Relaxed structures from a DFT study of interstitial O at the perfect 60° dislocation in Si (Fd-3m)

They can include metastable forms and reference structures, such as a clean host or a free molecule. Learned potentials proposed many of the starting structures, and made any amorphous part.

The defect in the dipole's cell (OSi576), relaxed in r2SCAN:
577
Lattice="18.2425 -18.9558 -1.0481 21.6862 18.9558 0.6063 0 0 15.3992" pbc="T T T"
Si 23.831 -0.409 -0.189
Si 17.627 -2.762 -0.063
Si 25.967 0.438 -0.119
Si 19.822 -16.201 0.01
Si 22.107 -15.403 0.022
Si 22.261 -5.926 0.05
Si 15.478 -3.597 0.006
Si 22.108 -3.561 -0.034
Si 24.318 -2.744 -0.011
Si 15.486 -15.432 0.07
Si 15.638 -13.08 0.136
Si 22.273 -13.034 0.072
Si 24.547 -12.272 0.112
Si 17.843 -12.25 0.09
Si 17.89 -9.89 0.107
Si 24.593 -9.878 0.11
Si 20.101 -9.086 0.082
Si 13.5 -6.832 0.146
Si 20.049 -6.723 0.051
Si 26.845 -6.655 0.127
Si 15.641 -5.95 0.087
Si 11.298 -3.181 0.142
Si 13.541 -9.15 0.176
Si 26.849 -9.079 0.17
Si 29.111 -5.799 0.217
Si 29.13 -3.37 0.198
Si 11.341 -9.879 0.344
Si 10.89 -0.933 0.329
Si 31.557 -2.644 0.37
Si 9.127 -6.144 0.481
Si 38.797 -0.423 0.512
Si 32.263 -0.334 0.489
Si 34.528 0.393 0.537
Si 6.913 -6.785 0.603
Si 9.143 -3.858 0.587
Si 34.955 2.734 0.734
Si 4.99 -2.747 0.755
Si 30.803 3.844 0.907
Si 33.027 6.772 0.883
Si 5.434 -0.412 0.968
Si 7.709 0.309 1.038
Si 1.147 0.412 0.973
Si 30.812 6.13 1.005
Si 8.399 2.618 1.133
Si 28.597 9.865 1.139
Si 29.084 0.929 1.262
Si 10.839 3.288 1.34
Si 10.84 5.742 1.295
Si 26.437 6.816 1.328
Si 13.087 9.058 1.315
Si 26.397 9.134 1.302
Si 24.302 13.068 1.346
Si 28.645 3.175 1.359
Si 24.457 3.583 1.444
Si 17.674 5.912 1.427
Si 24.294 5.937 1.38
Si 13.092 6.633 1.357
Si 19.885 6.71 1.422
Si 19.835 9.074 1.396
Si 15.343 9.86 1.373
Si 22.046 9.88 1.368
Si 22.095 12.239 1.392
Si 15.392 12.254 1.374
Si 17.665 13.021 1.413
Si 24.457 15.419 1.417
Si 15.618 2.724 1.49
Si 22.308 2.747 1.527
Si 17.826 3.547 1.506
Si 17.834 15.389 1.465
Si 20.119 16.19 1.475
Si 13.971 -0.459 1.671
Si 20.533 -0.414 1.719
Si 16.108 0.387 1.657
Si 22.709 0.403 1.718
Si 27.208 -0.299 1.793
Si 18.76 -15.398 1.948
Si 18.756 -3.568 1.879
Si 25.548 -3.5 1.949
Si 14.375 -2.808 1.925
Si 20.94 -2.761 1.867
Si 16.525 -16.236 1.974
Si 18.93 -13.038 2.004
Si 21.168 -12.238 1.998
Si 21.22 -9.87 2.007
Si 16.797 -9.096 2.038
Si 23.458 -9.081 2.024
Si 16.738 -6.744 2.013
Si 23.421 -6.701 1.987
Si 18.922 -5.928 1.968
Si 25.656 -5.886 2.027
Si 12.364 -3.908 2.046
Si 27.795 -2.622 2.021
Si 14.58 -12.258 2.07
Si 14.613 -9.923 2.097
Si 27.974 -9.926 2.114
Si 12.435 -6.189 2.123
Si 30.241 -6.647 2.157
Si 10.237 -9.161 2.306
Si 32.526 -5.89 2.253
Si 32.653 -3.503 2.297
Si 31.214 0.717 2.312
Si 10.23 -6.862 2.367
Si 34.997 -2.764 2.356
Si 8.124 -2.953 2.547
Si 35.523 -0.435 2.453
Si 37.785 0.381 2.463
Si 5.865 -5.964 2.551
Si 5.938 -3.638 2.648
Si 33.972 3.622 2.678
Si 10.844 -0.9 2.773
Si 31.771 2.95 2.774
Si 34.062 5.951 2.779
Si 2.19 -0.398 2.9
Si 4.478 0.404 2.937
Si 8.566 -0.671 2.958
Si 4.952 2.741 2.995
Si 29.716 6.832 2.977
Si 29.698 9.134 3.037
Si 7.298 3.463 3.06
Si 7.418 5.854 3.094
Si 27.545 6.066 3.243
Si 9.707 6.595 3.198
Si 11.967 9.884 3.231
Si 25.308 9.936 3.221
Si 12.146 2.623 3.319
Si 14.283 5.876 3.303
Si 16.517 6.691 3.339
Si 23.185 6.734 3.301
Si 16.481 9.071 3.307
Si 23.134 9.087 3.285
Si 18.719 9.861 3.321
Si 18.773 12.229 3.335
Si 25.344 12.262 3.257
Si 21.013 13.033 3.327
Si 25.557 2.804 3.39
Si 14.391 3.493 3.378
Si 21.169 3.559 3.43
Si 27.637 3.746 3.373
Si 21.003 5.918 3.352
Si 21.19 15.392 3.389
Si 23.434 16.22 3.372
Si 12.685 0.304 3.5
Si 18.987 2.749 3.45
Si 17.213 -0.425 3.623
Si 19.373 0.401 3.61
Si 23.921 -0.389 3.667
Si 26.088 0.494 3.672
Si 22.109 -3.553 3.814
Si 17.633 -2.767 3.793
Si 24.324 -2.737 3.837
Si 19.823 -16.197 3.863
Si 15.472 -15.431 3.907
Si 22.105 -15.395 3.873
Si 22.272 -13.029 3.921
Si 17.842 -12.251 3.938
Si 20.101 -9.085 3.931
Si 20.05 -6.719 3.898
Si 15.64 -5.957 3.942
Si 22.263 -5.921 3.898
Si 15.487 -3.602 3.851
Si 11.221 -2.999 3.856
Si 15.632 -13.076 3.975
Si 24.545 -12.267 3.96
Si 17.889 -9.89 3.956
Si 24.593 -9.875 3.958
Si 26.849 -9.078 4.018
Si 26.841 -6.653 3.975
Si 29.095 -5.772 4.04
Si 29.089 -3.323 3.996
Si 13.544 -9.182 4.055
Si 13.512 -6.872 4.05
Si 11.338 -9.902 4.199
Si 31.515 -2.643 4.199
Si 32.09 -0.31 4.235
Si 9.137 -6.096 4.32
Si 34.424 0.407 4.338
Si 6.923 -6.755 4.446
Si 9.136 -3.798 4.412
Si 38.813 -0.432 4.375
Si 5.016 -2.749 4.622
Si 34.931 2.735 4.569
Si 33.016 6.746 4.739
Si 1.139 0.417 4.822
Si 30.806 3.792 4.775
Si 5.536 -0.424 4.859
Si 30.801 6.09 4.864
Si 7.88 0.287 4.976
Si 8.432 2.624 4.994
Si 28.599 9.893 4.985
Si 26.419 6.869 5.13
Si 26.391 9.177 5.127
Si 10.855 3.295 5.199
Si 10.846 5.745 5.151
Si 24.288 5.957 5.22
Si 13.098 6.629 5.213
Si 13.092 9.05 5.173
Si 19.834 9.075 5.247
Si 15.346 9.855 5.228
Si 22.043 9.888 5.215
Si 15.397 12.247 5.231
Si 22.096 12.246 5.242
Si 24.309 13.063 5.209
Si 15.604 2.724 5.336
Si 28.717 2.996 5.314
Si 24.435 3.604 5.291
Si 17.668 5.909 5.277
Si 19.88 6.71 5.273
Si 17.669 13.013 5.266
Si 17.84 15.379 5.32
Si 24.474 15.417 5.282
Si 20.121 16.184 5.327
Si 22.292 2.758 5.367
Si 17.818 3.542 5.353
Si 13.835 -0.505 5.494
Si 20.534 -0.415 5.542
Si 15.999 0.375 5.489
Si 22.692 0.412 5.523
Si 27.26 -0.316 5.618
Si 18.758 -3.572 5.731
Si 20.939 -2.76 5.715
Si 16.508 -16.233 5.818
Si 18.751 -15.402 5.798
Si 21.165 -12.241 5.85
Si 23.416 -6.704 5.838
Si 18.929 -5.931 5.819
Si 12.291 -3.74 5.81
Si 25.54 -3.506 5.796
Si 14.378 -2.812 5.763
Si 18.925 -13.042 5.854
Si 14.593 -12.276 5.925
Si 21.216 -9.872 5.858
Si 16.8 -9.096 5.889
Si 23.455 -9.085 5.874
Si 16.745 -6.742 5.863
Si 12.387 -6.064 5.939
Si 25.651 -5.889 5.877
Si 27.787 -2.637 5.86
Si 14.628 -9.95 5.957
Si 27.975 -9.918 5.963
Si 30.231 -6.618 5.993
Si 10.239 -9.145 6.147
Si 32.52 -5.874 6.095
Si 32.642 -3.483 6.133
Si 10.221 -6.842 6.207
Si 34.989 -2.757 6.195
Si 31.372 0.657 6.232
Si 35.469 -0.421 6.261
Si 37.755 0.385 6.293
Si 5.882 -5.958 6.409
Si 8.186 -2.952 6.421
Si 29.091 0.893 6.373
Si 5.983 -3.628 6.513
Si 33.999 3.623 6.538
Si 31.811 2.939 6.64
Si 34.072 5.95 6.633
Si 2.173 -0.395 6.732
Si 4.441 0.416 6.749
Si 4.952 2.747 6.837
Si 29.705 6.851 6.816
Si 8.769 -0.728 6.917
Si 7.299 3.479 6.901
Si 7.418 5.866 6.939
Si 29.7 9.15 6.877
Si 9.708 6.604 7.047
Si 27.569 3.899 7.124
Si 27.498 6.18 7.054
Si 23.183 6.758 7.14
Si 23.134 9.103 7.132
Si 11.964 9.903 7.074
Si 25.325 9.913 7.088
Si 25.362 12.249 7.117
Si 12.15 2.591 7.18
Si 25.548 2.814 7.205
Si 14.39 3.481 7.235
Si 14.282 5.865 7.159
Si 21.006 5.922 7.201
Si 16.515 6.685 7.193
Si 16.481 9.065 7.16
Si 18.718 9.856 7.174
Si 18.772 12.224 7.189
Si 21.01 13.026 7.181
Si 21.184 15.385 7.241
Si 23.421 16.223 7.216
Si 18.983 2.75 7.297
Si 21.164 3.562 7.279
Si 17.204 -0.422 7.435
Si 12.751 0.277 7.425
Si 19.374 0.401 7.433
Si 25.928 0.456 7.378
Si 23.8 -0.403 7.479
Si 17.625 -2.762 7.637
Si 19.824 -16.201 7.711
Si 22.109 -15.402 7.723
Si 22.259 -5.925 7.749
Si 15.476 -3.599 7.707
Si 22.101 -3.559 7.663
Si 24.308 -2.736 7.679
Si 15.478 -15.433 7.769
Si 15.634 -13.082 7.836
Si 22.274 -13.034 7.772
Si 17.84 -12.251 7.789
Si 24.547 -12.27 7.812
Si 17.889 -9.891 7.807
Si 24.594 -9.875 7.809
Si 20.1 -9.086 7.782
Si 13.498 -6.835 7.845
Si 20.048 -6.723 7.75
Si 26.842 -6.647 7.824
Si 15.64 -5.952 7.787
Si 29.091 -3.303 7.848
Si 11.299 -3.18 7.843
Si 13.538 -9.153 7.875
Si 26.85 -9.074 7.869
Si 29.095 -5.757 7.891
Si 11.338 -9.883 8.043
Si 10.892 -0.933 8.031
Si 31.535 -2.633 8.057
Si 9.128 -6.143 8.182
Si 38.798 -0.425 8.216
Si 32.219 -0.323 8.158
Si 34.498 0.398 8.223
Si 6.913 -6.785 8.304
Si 9.144 -3.858 8.287
Si 34.944 2.732 8.432
Si 4.991 -2.747 8.456
Si 30.785 3.84 8.598
Si 33.021 6.767 8.581
Si 5.436 -0.412 8.67
Si 7.711 0.309 8.739
Si 1.148 0.412 8.675
Si 30.805 6.125 8.702
Si 29.02 0.918 8.816
Si 8.4 2.619 8.833
Si 28.597 9.866 8.841
Si 28.626 3.163 9.031
Si 10.841 3.288 9.041
Si 10.841 5.742 8.996
Si 26.439 6.811 9.038
Si 13.087 9.059 9.018
Si 26.399 9.132 9.008
Si 24.303 13.068 9.05
Si 24.421 3.643 9.095
Si 17.675 5.911 9.129
Si 24.276 5.979 9.058
Si 13.094 6.633 9.059
Si 19.885 6.711 9.124
Si 19.836 9.074 9.098
Si 15.343 9.861 9.075
Si 22.046 9.879 9.073
Si 22.096 12.238 9.095
Si 15.391 12.256 9.076
Si 17.665 13.02 9.114
Si 24.459 15.419 9.119
Si 15.62 2.723 9.191
Si 22.292 2.761 9.215
Si 17.826 3.546 9.207
Si 17.833 15.388 9.167
Si 20.119 16.188 9.177
Si 27.127 -0.302 9.269
Si 13.974 -0.46 9.373
Si 20.507 -0.414 9.399
Si 16.112 0.386 9.359
Si 22.671 0.413 9.382
Si 18.757 -15.399 9.647
Si 18.757 -3.569 9.58
Si 25.535 -3.496 9.639
Si 14.375 -2.81 9.626
Si 20.941 -2.758 9.568
Si 16.52 -16.237 9.671
Si 18.929 -13.039 9.703
Si 21.167 -12.238 9.697
Si 21.219 -9.87 9.707
Si 16.793 -9.1 9.737
Si 23.457 -9.08 9.723
Si 16.737 -6.746 9.712
Si 23.418 -6.7 9.686
Si 18.921 -5.93 9.668
Si 25.652 -5.881 9.724
Si 12.363 -3.91 9.747
Si 27.764 -2.592 9.692
Si 14.571 -12.265 9.769
Si 14.609 -9.928 9.796
Si 27.974 -9.921 9.812
Si 30.229 -6.617 9.841
Si 12.434 -6.193 9.823
Si 32.519 -5.878 9.948
Si 10.233 -9.168 10.006
Si 32.638 -3.49 9.99
Si 31.137 0.704 9.972
Si 10.228 -6.867 10.067
Si 34.987 -2.76 10.051
Si 35.499 -0.429 10.142
Si 8.125 -2.952 10.247
Si 37.77 0.382 10.158
Si 5.865 -5.965 10.252
Si 5.939 -3.638 10.349
Si 33.943 3.608 10.373
Si 10.846 -0.9 10.476
Si 31.736 2.927 10.466
Si 34.05 5.939 10.476
Si 2.191 -0.398 10.6
Si 4.479 0.405 10.638
Si 8.568 -0.671 10.659
Si 4.953 2.742 10.695
Si 29.711 6.818 10.678
Si 29.694 9.123 10.737
Si 7.299 3.465 10.76
Si 7.42 5.856 10.793
Si 27.55 6.022 10.946
Si 9.708 6.599 10.897
Si 11.962 9.903 10.923
Si 25.309 9.932 10.926
Si 25.921 0.562 11.041
Si 12.148 2.623 11.021
Si 25.499 2.871 11.013
Si 14.285 5.875 11.004
Si 16.519 6.691 11.041
Si 23.189 6.728 11.009
Si 16.482 9.071 11.008
Si 23.136 9.083 10.991
Si 18.72 9.859 11.023
Si 18.773 12.228 11.036
Si 25.345 12.259 10.959
Si 21.013 13.03 11.03
Si 14.394 3.492 11.081
Si 21.171 3.561 11.133
Si 27.637 3.687 11.077
Si 21.004 5.919 11.054
Si 21.19 15.39 11.09
Si 23.434 16.22 11.072
Si 12.688 0.304 11.201
Si 18.99 2.747 11.152
Si 17.222 -0.425 11.327
Si 23.841 -0.393 11.329
Si 19.385 0.401 11.315
Si 22.118 -3.55 11.518
Si 17.635 -2.768 11.494
Si 24.334 -2.73 11.54
Si 19.822 -16.197 11.56
Si 15.464 -15.431 11.602
Si 22.104 -15.394 11.571
Si 22.272 -13.028 11.62
Si 17.84 -12.251 11.636
Si 20.101 -9.084 11.63
Si 20.051 -6.719 11.597
Si 15.639 -5.959 11.642
Si 22.264 -5.92 11.598
Si 15.488 -3.604 11.551
Si 11.221 -3.001 11.556
Si 15.629 -13.077 11.673
Si 24.545 -12.266 11.659
Si 17.889 -9.891 11.655
Si 24.593 -9.873 11.657
Si 26.849 -9.073 11.716
Si 13.51 -6.877 11.75
Si 26.84 -6.647 11.671
Si 29.089 -5.752 11.733
Si 29.08 -3.295 11.692
Si 13.539 -9.188 11.754
Si 11.332 -9.914 11.898
Si 31.506 -2.635 11.9
Si 32.05 -0.298 11.919
Si 9.136 -6.099 12.019
Si 34.399 0.411 12.029
Si 6.923 -6.76 12.145
Si 9.136 -3.8 12.111
Si 38.806 -0.43 12.068
O 26.97 0.109 12.212
Si 5.016 -2.748 12.322
Si 34.921 2.737 12.263
Si 33.006 6.731 12.439
Si 1.134 0.419 12.518
Si 30.781 3.757 12.479
Si 5.537 -0.424 12.559
Si 30.792 6.062 12.565
Si 7.88 0.288 12.676
Si 8.432 2.625 12.693
Si 28.6 9.887 12.685
Si 10.847 5.747 12.849
Si 26.428 6.848 12.829
Si 26.395 9.161 12.826
Si 10.856 3.297 12.898
Si 24.299 5.935 12.929
Si 13.097 6.635 12.909
Si 13.089 9.06 12.866
Si 19.836 9.072 12.949
Si 15.344 9.86 12.925
Si 22.047 9.879 12.922
Si 22.097 12.239 12.945
Si 15.392 12.253 12.926
Si 24.308 13.063 12.909
Si 15.61 2.723 13.038
Si 28.708 2.915 13.04
Si 24.45 3.577 12.998
Si 17.672 5.907 12.979
Si 19.885 6.707 12.977
Si 17.666 13.016 12.964
Si 17.835 15.382 13.015
Si 24.474 15.418 12.981
Si 20.117 16.186 13.024
Si 22.298 2.758 13.071
Si 17.825 3.54 13.057
Si 13.842 -0.505 13.195
Si 16.008 0.375 13.193
Si 22.715 0.418 13.241
Si 20.553 -0.412 13.256
Si 18.763 -3.57 13.432
Si 20.946 -2.759 13.419
Si 16.505 -16.232 13.512
Si 18.749 -15.402 13.495
Si 21.165 -12.241 13.548
Si 23.418 -6.705 13.537
Si 18.931 -5.929 13.518
Si 12.292 -3.741 13.509
Si 25.555 -3.507 13.506
Si 14.378 -2.813 13.463
Si 18.924 -13.042 13.552
Si 14.598 -12.271 13.624
Si 21.216 -9.873 13.557
Si 16.802 -9.094 13.588
Si 23.456 -9.085 13.574
Si 16.748 -6.74 13.563
Si 12.386 -6.066 13.639
Si 25.653 -5.891 13.577
Si 27.845 -2.733 13.647
Si 14.631 -9.947 13.656
Si 27.975 -9.917 13.661
Si 30.23 -6.613 13.689
Si 27.429 -0.427 13.681
Si 10.239 -9.149 13.846
Si 32.519 -5.871 13.794
Si 32.643 -3.479 13.831
Si 10.221 -6.846 13.906
Si 34.988 -2.755 13.893
Si 35.461 -0.417 13.952
Si 37.75 0.387 13.987
Si 31.449 0.662 13.968
Si 5.882 -5.96 14.107
Si 8.185 -2.952 14.12
Si 5.982 -3.63 14.212
Si 34.015 3.635 14.24
Si 29.204 0.877 14.267
Si 31.832 2.953 14.344
Si 34.079 5.958 14.334
Si 2.17 -0.394 14.428
Si 4.439 0.417 14.446
Si 4.951 2.748 14.536
Si 29.708 6.842 14.516
Si 8.768 -0.728 14.615
Si 7.298 3.48 14.6
Si 7.418 5.866 14.638
Si 29.7 9.143 14.576
Si 9.707 6.605 14.745
Si 27.586 3.873 14.836
Si 27.505 6.158 14.755
Si 23.141 9.084 14.838
Si 11.963 9.907 14.77
Si 25.326 9.909 14.781
Si 25.362 12.246 14.813
Si 12.149 2.592 14.878
Si 25.57 2.783 14.932
Si 14.39 3.482 14.933
Si 14.281 5.867 14.855
Si 21.013 5.916 14.905
Si 16.515 6.686 14.891
Si 23.198 6.73 14.855
Si 16.479 9.066 14.857
Si 18.717 9.857 14.872
Si 18.77 12.225 14.885
Si 21.009 13.028 14.878
Si 21.182 15.387 14.937
Si 23.419 16.225 14.913
Si 18.993 2.748 15.003
Si 21.177 3.555 14.988
Si 17.217 -0.42 15.141
Si 12.749 0.277 15.123
Si 19.391 0.4 15.146
